Relaxed crystal structures

ZrTa2C (Cmmm), relaxed in r2SCAN+rVV10:
{"group": "Cmmm", "cell": {"a": 4.821, "b": 8.709, "c": 3.074}, "sites": [["Zr", "2a", 0, 0, 0], ["Ta", "4j", 0, 0.3291, 0.5], ["C", "2b", 0.5, 0, 0]]}

HfTa2C (Cmmm), relaxed in r2SCAN+rVV10:
{"group": "Cmmm", "cell": {"a": 4.781, "b": 8.649, "c": 3.073}, "sites": [["Hf", "2a", 0, 0, 0], ["Ta", "4j", 0, 0.3284, 0.5], ["C", "2b", 0.5, 0, 0]]}

ZrNb2C (Cmmm), relaxed in r2SCAN+rVV10:
{"group": "Cmmm", "cell": {"a": 4.782, "b": 8.777, "c": 3.097}, "sites": [["Zr", "2a", 0, 0, 0], ["Nb", "4j", 0, 0.329, 0.5], ["C", "2b", 0.5, 0, 0]]}

TiTa2C (Cmmm), relaxed in r2SCAN+rVV10:
{"group": "Cmmm", "cell": {"a": 4.616, "b": 8.63, "c": 3.008}, "sites": [["Ti", "2a", 0, 0, 0], ["Ta", "4j", 0, 0.3288, 0.5], ["C", "2b", 0.5, 0, 0]]}

TiNb2C (Cmmm), relaxed in r2SCAN+rVV10:
{"group": "Cmmm", "cell": {"a": 4.536, "b": 8.732, "c": 3.032}, "sites": [["Ti", "2a", 0, 0, 0], ["Nb", "4j", 0, 0.3291, 0.5], ["C", "2b", 0.5, 0, 0]]}

ZrV2C (Cmmm), relaxed in r2SCAN+rVV10:
{"group": "Cmmm", "cell": {"a": 4.635, "b": 8.077, "c": 2.938}, "sites": [["Zr", "2a", 0, 0, 0], ["V", "4j", 0, 0.3301, 0.5], ["C", "2b", 0.5, 0, 0]]}
